Relaxed structures from a DFT study of self-trapped holes (a peroxide at charge +2) in amorphous Ga-Zn oxide (Ga:Zn = 1:1)

They can include metastable forms and reference structures, such as a clean host or a free molecule. Learned potentials proposed many of the starting structures, and made any amorphous part.

A periodic cell (Ga36O90Zn36, charge +2), relaxed in r2SCAN:
162
Lattice="12.65 0 0 0 12.65 0 0 0 12.65" pbc="T T T"
O 7.917 7.108 0.005
O 5.392 3.52 0.118
O 7.161 10.029 0.218
O 10.146 9.187 0.379
Zn 10.71 0.08 0.465
O 5.534 0.493 0.458
Ga 6.588 8.29 0.476
Ga 9.153 2.92 0.713
O 11.033 6.277 0.706
Ga 3.902 12.329 0.733
Ga 3.92 4.315 0.899
Zn 7.305 12.332 0.892
Zn 9.545 7.459 1.019
O 4.253 10.508 1.015
O 10.674 1.918 1.067
Ga 6.066 2.155 1.104
O 2.616 3.001 1.148
O 1.222 6.063 1.216
Zn 2.498 9.454 1.17
Zn 11.67 9.866 1.222
O 0.864 10.574 1.295
O 7.832 1.74 1.377
Ga 12.217 5.632 1.942
O 4.021 5.72 2.049
O 11.242 11.737 2.087
O 0.571 1.132 2.311
O 9.15 3.924 2.294
O 6.266 8.328 2.332
O 3.358 0.3 2.4
Ga 2.321 1.801 2.518
Ga 11.717 2.289 2.492
Ga 2.403 6.477 2.539
Zn 5.568 10.228 2.508
Ga 0.408 11.944 2.475
O 12.505 3.931 2.612
O 2.394 8.326 2.733
O 5.401 2.488 2.817
O 6.499 12.003 2.833
O 9.122 7.205 2.937
Zn 5.47 6.657 2.978
O 11.535 9.159 3.126
Ga 8.548 5.372 3.236
Zn 5.066 0.598 3.352
O 6.709 5.226 3.382
Zn 8.696 2.259 3.466
O 11.936 6.423 3.629
Zn 10.392 10.826 3.576
Zn 7.734 8.529 3.743
O 8.577 10.236 3.738
Zn 0.742 9.239 3.76
Ga 10.672 7.715 3.944
O 9.121 0.44 4.023
Ga 6.067 3.643 4.149
O 0.976 11.213 4.08
O 10.83 2.351 4.16
O 2.221 2.458 4.208
Zn 1.031 3.936 4.219
O 2.036 5.648 4.156
Ga 7.806 11.837 4.177
O 3.98 10.249 4.53
Zn 3.251 8.451 4.644
O 5.466 10.024 4.569
O 4.556 7.016 4.729
O 9.393 5.248 4.837
O 7.51 2.859 4.945
Zn 10.924 4.202 4.913
O 4.382 0.738 5.179
O 4.588 3.802 5.243
O 11.05 11.627 5.25
Ga 10.558 0.853 5.322
Zn 0.525 6.472 5.253
O 1.44 8.297 5.321
Zn 3.55 5.438 5.403
O 7.424 7.708 5.415
Ga 3.522 2.34 5.502
O 12.606 4.473 5.732
O 10.594 8.349 5.677
Ga 0.273 11.804 5.708
Zn 3.423 11.66 5.751
O 7.302 11.946 5.983
O 12.398 0.995 6.093
Ga 5.824 7.174 6.107
Zn 8.277 6.038 6.217
Zn 6.172 10.079 6.435
Zn 5.729 0.371 6.538
Zn 10.773 10.128 6.636
O 1.891 12.292 6.647
O 9.466 1.296 6.822
Zn 7.754 2.792 6.867
O 6.483 5.631 6.902
O 2.582 2.505 7.123
O 0.109 10.456 7.12
O 4.801 11.358 7.143
O 3.079 5.638 7.246
O 12.551 6.836 7.197
Zn 0.926 8.591 7.174
Ga 1.159 1.272 7.279
Ga 10.78 7.359 7.265
O 5.002 8.302 7.301
Ga 8.517 12.389 7.38
O 9.69 5.966 7.481
O 6.217 1.843 7.577
Zn 0.075 4.877 7.609
O 9.537 10.976 7.777
O 7.119 9.721 8.033
Zn 3.419 7.32 8.221
Ga 3.007 4.076 8.258
Zn 10.169 2.174 8.507
O 10.441 8.681 8.488
Ga 1.073 11.255 8.589
O 8.576 3.39 8.66
Zn 5.953 5.353 8.697
O 2.089 8.635 8.662
O 11.418 3.743 8.815
Ga 8.762 9.512 8.831
O 0.546 0.459 8.863
O 1.335 4.221 8.936
Ga 4.456 11.154 8.924
Ga 6.019 8.52 9.022
O 7.872 0.14 9.069
Zn 9.862 4.948 9.054
O 4.562 4.098 9.2
Ga 6.342 1.14 9.276
O 2.716 11.568 9.334
O 4.977 6.94 9.523
O 5.047 0.013 9.807
O 7.695 8.114 9.837
O 10.489 0.953 9.901
O 4.982 9.753 9.958
O 0.365 10.313 10.035
Ga 0.066 3.709 10.166
Zn 11.286 9.415 10.154
Zn 3.232 0.507 10.339
O 7.136 5.25 10.289
Ga 7.844 3.546 10.416
Ga 1.429 8.635 10.448
Zn 9.199 12.315 10.403
Ga 12.184 0.716 10.454
O 9.461 10.292 10.458
O 6.377 2.449 10.564
O 9.925 6.199 10.56
O 3.217 2.338 10.781
Ga 4.705 3.366 10.916
Ga 8.16 6.672 10.858
O 2.421 7.098 10.875
O 12.332 7.997 11.033
O 0.314 2.225 11.172
Ga 4.188 6.716 11.172
O 12.638 5.057 11.378
Ga 11.463 6.457 11.539
O 9.095 3.467 11.683
Zn 4.292 9.679 11.731
O 3.631 5.022 11.822
O 2.324 9.623 11.849
Zn 1.124 11.221 11.908
O 12.1 12.206 11.854
Zn 1.667 5.739 11.972
O 2.515 0.051 12.23
Zn 1.935 2.057 12.201
Ga 8.867 10.211 12.234
O 4.977 7.898 12.342
O 8.937 12.086 12.456

A periodic cell (Ga36O90Zn36, charge +2), relaxed in HSE06:
162
Lattice="12.65 0 0 0 12.65 0 0 0 12.65" pbc="T T T"
O 5.379 3.513 0.115
O 7.169 10.015 0.216
O 10.143 9.187 0.381
Zn 10.715 0.083 0.464
O 5.538 0.498 0.467
Ga 6.594 8.284 0.473
Ga 9.155 2.922 0.721
O 11.044 6.275 0.697
Ga 3.91 12.332 0.739
Ga 3.914 4.315 0.892
Zn 7.316 12.354 0.892
Zn 9.549 7.451 1.011
O 4.255 10.515 1.019
O 10.671 1.92 1.076
Ga 6.066 2.161 1.102
O 2.614 3 1.146
O 1.223 6.051 1.224
Zn 2.499 9.472 1.179
Zn 11.66 9.866 1.242
O 0.86 10.582 1.301
O 7.829 1.748 1.368
Ga 12.217 5.634 1.939
O 4.016 5.719 2.04
O 11.237 11.736 2.089
O 0.568 1.131 2.319
O 9.144 3.924 2.299
O 6.274 8.322 2.327
O 3.363 0.313 2.394
Ga 2.317 1.801 2.513
Ga 11.716 2.288 2.495
Ga 2.403 6.476 2.537
Zn 5.585 10.228 2.502
Ga 0.397 11.945 2.477
O 12.484 3.935 2.619
O 2.388 8.321 2.73
O 5.418 2.489 2.816
O 6.508 12.006 2.84
O 9.131 7.198 2.934
Zn 5.469 6.649 2.977
O 11.532 9.162 3.135
Ga 8.549 5.369 3.242
Zn 5.07 0.606 3.349
O 6.712 5.222 3.381
Zn 8.698 2.256 3.477
O 11.939 6.434 3.617
Zn 10.393 10.831 3.59
Zn 7.746 8.526 3.736
O 8.577 10.239 3.745
Zn 0.742 9.246 3.765
Ga 10.674 7.715 3.943
O 9.121 0.438 4.037
Ga 6.069 3.643 4.149
O 0.952 11.219 4.081
O 10.833 2.339 4.161
O 2.226 2.468 4.196
Zn 1.033 3.946 4.211
O 2.041 5.652 4.154
Ga 7.809 11.836 4.183
Zn 3.244 8.439 4.64
O 5.431 10.044 4.564
O 3.98 10.233 4.562
O 4.56 7.012 4.731
O 9.393 5.247 4.837
O 7.51 2.866 4.946
Zn 10.924 4.195 4.897
O 4.384 0.744 5.178
O 4.586 3.793 5.232
Zn 0.522 6.475 5.246
Ga 10.557 0.851 5.332
O 1.435 8.297 5.323
O 11.047 11.629 5.264
Zn 3.556 5.433 5.401
O 7.413 7.712 5.409
Ga 3.516 2.338 5.494
O 12.602 4.482 5.719
O 10.591 8.348 5.673
Ga 0.268 11.809 5.714
Zn 3.427 11.668 5.756
O 7.305 11.947 5.986
O 12.393 0.994 6.103
Ga 5.824 7.172 6.107
Zn 8.275 6.052 6.213
Zn 6.164 10.077 6.439
Zn 5.727 0.366 6.534
O 1.886 12.3 6.632
Zn 10.776 10.132 6.652
O 9.463 1.288 6.828
Zn 7.755 2.768 6.871
O 6.481 5.638 6.904
O 2.579 2.502 7.113
O 0.117 10.464 7.127
O 4.802 11.359 7.148
O 3.088 5.635 7.245
O 12.538 6.837 7.192
Zn 0.92 8.588 7.176
Ga 1.162 1.265 7.278
Ga 10.774 7.363 7.258
O 5.011 8.297 7.304
Ga 8.512 12.384 7.385
O 9.677 5.986 7.486
O 6.224 1.825 7.585
Zn 0.066 4.878 7.598
O 9.527 10.975 7.783
O 7.122 9.711 8.034
Ga 3.005 4.075 8.249
Zn 3.427 7.32 8.226
Zn 10.165 2.174 8.52
O 10.438 8.689 8.474
Ga 1.066 11.257 8.6
O 8.577 3.385 8.672
Zn 5.945 5.354 8.7
O 2.077 8.615 8.668
O 11.417 3.749 8.813
Ga 8.759 9.51 8.835
O 0.547 0.458 8.861
O 1.332 4.21 8.915
Ga 4.455 11.152 8.923
Zn 9.855 4.949 9.043
Ga 6.021 8.523 9.025
O 7.873 0.138 9.073
O 4.551 4.098 9.2
Ga 6.346 1.133 9.283
O 2.718 11.573 9.315
O 4.979 6.944 9.53
O 5.054 0.004 9.806
O 7.695 8.11 9.834
O 10.497 0.942 9.9
O 4.98 9.753 9.953
O 0.366 10.311 10.039
Zn 11.288 9.404 10.144
Ga 0.069 3.717 10.152
Zn 3.251 0.497 10.348
O 7.146 5.25 10.281
Ga 7.84 3.547 10.421
Zn 9.205 12.305 10.398
Ga 12.189 0.726 10.451
Ga 1.429 8.634 10.452
O 9.459 10.282 10.461
O 6.371 2.455 10.554
O 9.923 6.195 10.56
O 3.224 2.333 10.78
Ga 4.7 3.365 10.911
Ga 8.162 6.671 10.854
O 2.43 7.11 10.894
O 12.333 7.988 11.023
O 0.32 2.235 11.154
Ga 4.19 6.716 11.175
O 12.647 5.065 11.358
Ga 11.463 6.451 11.529
O 9.076 3.465 11.695
Zn 4.288 9.668 11.73
O 3.636 5.026 11.821
O 2.322 9.623 11.851
Zn 1.13 11.225 11.916
O 12.116 12.226 11.855
Zn 1.666 5.75 11.976
O 2.532 0.05 12.23
Zn 1.94 2.055 12.191
Ga 8.868 10.207 12.235
O 4.987 7.896 12.337
O 8.943 12.078 12.455
O 7.918 7.106 12.646

A periodic cell (Ga36O90Zn36), relaxed in r2SCAN:
162
Lattice="12.65 0 0 0 12.65 0 0 0 12.65" pbc="T T T"
O 5.397 3.512 0.076
O 7.833 7.212 0.1
O 7.174 10.126 0.216
O 10.142 9.199 0.34
O 5.519 0.463 0.437
Zn 10.689 0.113 0.474
Ga 6.515 8.423 0.535
Ga 3.849 12.349 0.706
O 11.033 6.327 0.786
Ga 9.127 2.991 0.897
Ga 3.944 4.283 0.922
Zn 7.18 12.125 0.886
Ga 6.067 2.13 1.044
Zn 9.515 7.496 1.036
O 4.175 10.536 0.98
O 10.642 1.952 1.114
O 2.592 3.003 1.101
O 1.248 6.066 1.234
Zn 2.437 9.438 1.151
O 0.821 10.584 1.237
Zn 11.634 9.819 1.291
O 7.804 1.764 1.462
Ga 12.243 5.647 1.98
O 4.049 5.703 2.069
O 11.229 11.727 2.069
O 0.554 1.121 2.3
O 3.33 0.329 2.372
O 6.107 8.452 2.369
Ga 2.289 1.833 2.496
Ga 11.715 2.302 2.536
O 9.184 3.955 2.502
Ga 0.391 11.927 2.458
O 12.55 3.921 2.565
Ga 2.421 6.47 2.568
O 5.215 2.588 2.663
O 2.386 8.323 2.723
Zn 5.156 10.264 2.726
O 9.014 7.295 2.925
O 6.378 11.955 2.899
Zn 5.457 6.708 3.013
O 11.466 9.085 3.17
Zn 5.052 0.684 3.322
Ga 8.572 5.452 3.346
Zn 8.68 2.173 3.435
O 6.726 5.295 3.495
O 8.591 10.312 3.525
O 12.044 6.523 3.608
Zn 7.69 8.657 3.632
Zn 10.426 10.775 3.592
Zn 0.676 9.133 3.784
O 9.16 0.395 4.005
Ga 5.968 3.657 4.025
O 0.968 11.142 4.027
Ga 10.576 7.551 4.069
Ga 7.805 11.842 4.122
O 10.875 2.302 4.197
O 2.192 2.478 4.193
Zn 0.954 3.939 4.244
O 2.041 5.623 4.166
O 4.22 10.247 4.396
Zn 3.32 8.593 4.628
O 7.274 2.6 4.676
O 9.618 5.713 4.837
O 4.571 7.039 4.768
O 4.396 0.785 5.15
O 4.564 3.834 5.209
O 11.114 11.578 5.236
Ga 10.587 0.785 5.326
Zn 10.745 4.049 5.258
Zn 0.525 6.459 5.265
O 1.508 8.284 5.336
Zn 3.552 5.489 5.417
O 6.978 8.521 5.373
Ga 3.506 2.364 5.477
Zn 3.488 11.577 5.536
O 12.57 4.501 5.747
O 10.585 8.377 5.733
Ga 0.347 11.779 5.672
O 7.278 11.854 5.926
O 12.443 0.95 6.086
Ga 5.894 7.262 6.116
Zn 6.298 10.029 6.405
Zn 5.709 0.338 6.518
Zn 7.902 2.518 6.518
Zn 8.454 5.34 6.492
O 2.001 12.3 6.505
O 9.434 3.637 6.591
Zn 10.836 10.137 6.655
O 9.466 1.045 6.804
O 6.594 5.751 6.888
O 4.843 11.273 7.026
O 2.595 2.519 7.118
O 0.181 10.466 7.121
Ga 1.228 1.216 7.236
O 12.488 6.847 7.193
Zn 0.923 8.556 7.171
O 3.085 5.655 7.259
Ga 10.714 7.389 7.324
O 5.011 8.277 7.387
Ga 8.463 12.255 7.393
O 6.391 1.815 7.462
Zn 0.078 4.901 7.624
O 9.43 6.275 7.82
O 9.529 10.885 7.759
Zn 3.439 7.336 8.24
O 7.118 9.799 8.153
Zn 10.043 2.377 8.317
Ga 3.023 4.092 8.26
O 10.509 8.72 8.574
Ga 1.098 11.218 8.616
Zn 6.01 5.414 8.705
O 2.049 8.602 8.689
O 0.623 0.443 8.846
O 11.437 3.886 8.834
Ga 4.511 11.184 8.822
Ga 8.782 9.488 8.886
O 1.373 4.288 8.97
O 7.85 0.068 9.082
O 8.608 3.462 9.093
Ga 6.02 8.564 9.078
Ga 6.439 1.235 9.211
O 4.612 4.107 9.158
Zn 9.828 5 9.175
O 2.762 11.542 9.279
O 5.016 0.157 9.545
O 4.974 6.966 9.567
O 10.485 1.069 9.737
O 7.68 8.167 9.945
O 4.986 9.841 9.969
O 0.369 10.331 10.069
Ga 0.066 3.783 10.167
Zn 11.29 9.438 10.229
Zn 3.237 0.523 10.254
Ga 12.146 0.787 10.359
O 6.99 5.331 10.439
Zn 9.262 12.406 10.375
Ga 1.416 8.617 10.475
O 9.494 10.366 10.465
O 6.367 2.435 10.6
O 3.212 2.357 10.731
Ga 7.774 3.647 10.676
O 9.879 6.274 10.705
Ga 4.702 3.382 10.886
O 2.432 7.104 10.921
Ga 8.101 6.708 10.968
O 0.304 2.264 11.122
O 12.34 8.017 11.104
Ga 4.205 6.721 11.213
O 12.625 5.089 11.43
Ga 11.446 6.491 11.618
Zn 4.22 9.718 11.693
O 3.64 5.025 11.844
O 2.279 9.641 11.843
O 12.041 12.291 11.786
Zn 1.054 11.256 11.89
Zn 1.678 5.735 12.003
Zn 1.924 2.071 12.144
O 8.863 3.867 12.064
O 2.497 0.071 12.16
Ga 8.892 10.274 12.22
O 4.943 7.969 12.352
O 8.913 12.148 12.453

A periodic cell (Ga36O90Zn36, charge +1, net moment 1 μB), relaxed in r2SCAN:
162
Lattice="12.65 0 0 0 12.65 0 0 0 12.65" pbc="T T T"
O 7.889 7.165 0.044
O 5.394 3.466 0.132
O 7.168 10.028 0.16
Zn 10.657 0.156 0.431
O 10.149 9.205 0.389
O 5.607 0.489 0.486
Ga 6.536 8.323 0.55
O 11.173 6.541 0.696
Ga 3.924 12.339 0.732
Ga 9.246 3.164 0.754
Ga 3.942 4.281 0.93
Zn 7.081 11.908 0.899
O 10.675 1.994 1.042
O 4.258 10.52 0.996
Ga 6.153 2.146 1.145
O 2.594 3.005 1.139
Zn 9.529 7.457 1.058
Zn 2.496 9.469 1.158
Zn 11.659 9.895 1.247
O 1.174 5.912 1.291
O 0.869 10.603 1.264
O 7.912 2.169 1.656
O 9.569 4.566 1.888
Ga 12.087 5.62 1.986
O 11.264 11.826 2.036
O 4.006 5.684 2.086
O 0.583 1.171 2.309
O 3.353 0.305 2.383
O 6.167 8.328 2.367
Ga 0.431 11.976 2.437
Ga 2.344 1.817 2.52
Ga 11.695 2.262 2.497
Ga 2.372 6.446 2.546
O 2.379 8.296 2.685
O 5.323 2.466 2.794
O 12.368 3.946 2.781
Zn 5.254 10.16 2.863
O 6.441 11.926 2.859
Zn 5.493 6.602 2.987
O 9.101 7.279 2.99
O 11.593 9.267 3.142
Ga 8.598 5.403 3.165
O 6.751 5.141 3.263
Zn 5.072 0.572 3.354
Zn 8.544 1.901 3.524
Zn 10.37 11.037 3.543
O 11.866 6.493 3.648
O 8.72 10.127 3.629
Zn 0.8 9.275 3.763
Ga 10.658 7.871 3.915
Zn 7.671 8.549 3.852
O 0.99 11.262 4.044
O 9.067 0.147 4.107
O 10.649 2.233 4.077
Ga 6.075 3.605 4.092
O 2.245 2.471 4.21
O 2.018 5.66 4.19
Zn 1.055 3.937 4.263
O 3.884 10.309 4.274
Ga 7.663 11.513 4.272
Zn 3.326 8.518 4.604
O 6.354 9.898 4.63
O 4.6 7.023 4.749
Zn 10.94 4.137 4.776
O 9.287 4.975 4.787
O 7.424 2.701 4.925
O 4.377 0.74 5.169
O 4.609 3.828 5.207
Zn 0.485 6.507 5.225
O 1.502 8.31 5.308
O 11.107 11.633 5.274
Ga 10.531 0.812 5.351
Zn 3.558 5.46 5.395
O 7.509 7.445 5.387
Ga 3.56 2.357 5.497
Zn 3.4 11.601 5.577
O 12.553 4.463 5.716
O 10.597 8.399 5.685
Ga 0.312 11.839 5.681
O 12.411 1.045 6.049
Ga 5.89 7.09 6.128
O 7.292 11.995 6.078
Zn 8.312 5.824 6.209
Zn 5.678 0.332 6.549
Zn 6.167 10.048 6.507
Zn 10.798 10.155 6.626
O 1.931 12.33 6.584
O 9.462 1.311 6.834
Zn 7.7 2.756 6.853
O 6.505 5.533 6.952
O 2.599 2.536 7.108
O 0.15 10.469 7.102
O 4.724 11.283 7.082
Ga 1.181 1.294 7.236
O 3.116 5.651 7.244
O 12.55 6.86 7.166
Ga 10.771 7.378 7.24
Zn 0.967 8.595 7.153
O 5.102 8.251 7.318
O 9.754 5.924 7.441
Ga 8.517 12.405 7.418
O 6.155 1.832 7.579
Zn 0.002 4.881 7.581
O 9.544 10.979 7.768
O 7.09 9.804 8.143
Zn 3.46 7.321 8.215
Ga 2.993 4.098 8.255
Zn 10.142 2.21 8.516
O 10.414 8.667 8.494
O 8.539 3.414 8.642
Ga 1.065 11.284 8.57
Zn 5.95 5.344 8.747
O 2.114 8.612 8.662
O 0.551 0.488 8.823
O 11.389 3.769 8.832
Ga 8.765 9.543 8.845
O 1.305 4.243 8.895
Ga 4.426 11.127 8.88
O 7.882 0.191 9.101
Zn 9.832 4.978 9.071
Ga 6.029 8.518 9.075
O 4.529 4.121 9.23
Ga 6.316 1.137 9.272
O 2.705 11.582 9.31
O 4.973 6.936 9.558
O 7.709 8.102 9.845
O 5.045 12.622 9.78
O 10.495 0.936 9.854
O 4.921 9.733 9.947
O 0.368 10.35 10.019
Zn 11.293 9.462 10.112
Ga 0.061 3.742 10.157
Zn 3.242 0.5 10.327
O 7.13 5.247 10.348
Ga 12.187 0.738 10.422
Ga 7.829 3.533 10.413
Ga 1.437 8.632 10.434
O 6.345 2.454 10.546
O 9.477 10.338 10.452
Zn 9.161 12.394 10.48
O 9.9 6.183 10.612
O 3.212 2.329 10.771
Ga 4.688 3.369 10.937
Ga 8.141 6.684 10.915
O 2.393 7.084 10.939
O 12.333 8.015 10.926
O 0.32 2.245 11.143
Ga 4.165 6.708 11.201
O 12.619 5.076 11.383
Ga 11.477 6.512 11.521
O 9.094 3.304 11.634
Zn 4.272 9.69 11.736
O 2.302 9.634 11.829
O 12.09 12.254 11.845
O 3.64 5.009 11.857
Zn 1.107 11.239 11.895
Zn 1.644 5.73 12.055
O 2.537 0.057 12.22
Zn 1.93 2.052 12.192
Ga 8.906 10.225 12.223
O 4.965 7.912 12.339
O 8.868 12.103 12.499

A periodic cell (Ga36O90Zn36, charge +1, net moment 1 μB), relaxed in HSE06:
162
Lattice="12.65 0 0 0 12.65 0 0 0 12.65" pbc="T T T"
O 7.893 7.163 0.03
O 5.383 3.462 0.13
O 7.177 10.025 0.167
Zn 10.663 0.154 0.436
O 10.143 9.198 0.392
O 5.608 0.496 0.488
Ga 6.547 8.319 0.537
O 11.175 6.509 0.683
Ga 3.928 12.351 0.731
Ga 9.243 3.156 0.754
Ga 3.935 4.277 0.925
Zn 7.097 11.927 0.882
Zn 9.537 7.438 1.048
O 4.248 10.533 0.991
O 10.671 1.99 1.053
Ga 6.154 2.154 1.142
O 2.592 3 1.139
Zn 2.483 9.484 1.161
O 1.184 5.929 1.293
Zn 11.644 9.889 1.267
O 0.856 10.611 1.268
O 7.91 2.158 1.646
O 9.545 4.55 1.89
Ga 12.106 5.629 1.984
O 11.247 11.811 2.046
O 4.003 5.682 2.075
O 0.572 1.161 2.32
O 3.359 0.319 2.376
O 6.17 8.323 2.352
Ga 0.407 11.969 2.448
Ga 2.33 1.813 2.517
Ga 11.694 2.27 2.499
Ga 2.38 6.453 2.548
O 2.387 8.301 2.689
O 5.341 2.475 2.792
O 12.376 3.948 2.759
Zn 5.267 10.177 2.797
O 6.452 11.94 2.85
Zn 5.49 6.595 2.986
O 9.122 7.264 2.979
Ga 8.602 5.4 3.168
O 11.584 9.259 3.15
Zn 5.074 0.587 3.346
O 6.755 5.145 3.275
Zn 8.542 1.91 3.522
O 11.885 6.505 3.637
Zn 10.338 11.025 3.554
O 8.681 10.132 3.715
Zn 7.647 8.532 3.818
Zn 0.789 9.273 3.773
Ga 10.656 7.859 3.918
O 0.984 11.26 4.046
O 9.062 0.164 4.118
O 10.663 2.233 4.083
Ga 6.077 3.611 4.097
O 2.243 2.481 4.197
Zn 1.052 3.953 4.247
O 2.03 5.667 4.187
O 3.96 10.3 4.296
Ga 7.652 11.546 4.279
Zn 3.335 8.512 4.599
O 6.24 9.941 4.642
Zn 10.929 4.127 4.791
O 9.289 4.99 4.79
O 4.61 7.02 4.753
O 7.427 2.714 4.924
O 4.384 0.749 5.165
O 4.604 3.818 5.198
Zn 0.493 6.51 5.222
O 1.514 8.32 5.31
O 11.108 11.637 5.272
Ga 10.53 0.81 5.351
Zn 3.571 5.459 5.398
O 7.504 7.498 5.407
Ga 3.55 2.355 5.486
Zn 3.422 11.614 5.588
O 12.553 4.468 5.704
O 10.616 8.392 5.683
Ga 0.309 11.84 5.684
O 12.409 1.039 6.057
Ga 5.898 7.1 6.133
O 7.29 11.996 6.083
Zn 8.317 5.876 6.202
Zn 6.154 10.051 6.537
Zn 5.677 0.335 6.553
Zn 10.792 10.158 6.619
O 1.93 12.333 6.564
O 9.463 1.299 6.837
Zn 7.7 2.739 6.855
O 6.505 5.546 6.95
O 2.597 2.528 7.099
O 0.155 10.477 7.108
O 4.721 11.301 7.102
Ga 1.184 1.282 7.233
O 3.125 5.646 7.247
O 12.553 6.861 7.161
Ga 10.78 7.381 7.239
Zn 0.967 8.598 7.154
O 5.107 8.249 7.331
O 9.758 5.938 7.439
Ga 8.517 12.397 7.419
O 6.163 1.82 7.593
Zn 0.004 4.88 7.57
O 9.539 10.973 7.767
Ga 2.995 4.092 8.247
Zn 3.468 7.317 8.225
O 7.097 9.799 8.157
Zn 10.143 2.206 8.521
O 10.414 8.668 8.486
Ga 1.055 11.283 8.582
O 8.545 3.406 8.65
Zn 5.946 5.343 8.743
O 2.105 8.595 8.669
O 0.549 0.484 8.82
O 11.394 3.771 8.826
Ga 8.767 9.536 8.846
O 1.307 4.229 8.877
Ga 4.421 11.129 8.891
O 7.882 0.183 9.101
Zn 9.83 4.974 9.055
Ga 6.032 8.52 9.082
O 4.522 4.12 9.231
Ga 6.323 1.129 9.282
O 2.701 11.591 9.298
O 4.978 6.937 9.569
O 7.71 8.094 9.844
O 5.051 12.617 9.788
O 10.5 0.929 9.854
O 4.921 9.735 9.946
O 0.367 10.344 10.023
Ga 0.068 3.746 10.141
Zn 11.296 9.444 10.103
Zn 3.255 0.497 10.333
O 7.142 5.242 10.338
Ga 12.188 0.746 10.419
Ga 7.83 3.53 10.414
Ga 1.435 8.627 10.438
O 6.344 2.456 10.541
O 9.477 10.323 10.454
Zn 9.171 12.376 10.467
O 9.903 6.174 10.607
O 3.219 2.328 10.773
Ga 4.689 3.367 10.932
Ga 8.146 6.677 10.905
O 12.334 8.001 10.923
O 2.405 7.097 10.957
O 0.326 2.252 11.125
Ga 4.171 6.707 11.206
O 12.636 5.08 11.36
Ga 11.479 6.497 11.511
O 9.08 3.298 11.641
Zn 4.258 9.675 11.732
O 2.294 9.633 11.833
O 12.099 12.27 11.844
O 3.645 5.013 11.86
Zn 1.107 11.244 11.901
Zn 1.648 5.736 12.054
O 2.547 0.059 12.218
Zn 1.932 2.054 12.182
Ga 8.908 10.217 12.222
O 4.975 7.912 12.336
O 8.878 12.092 12.491
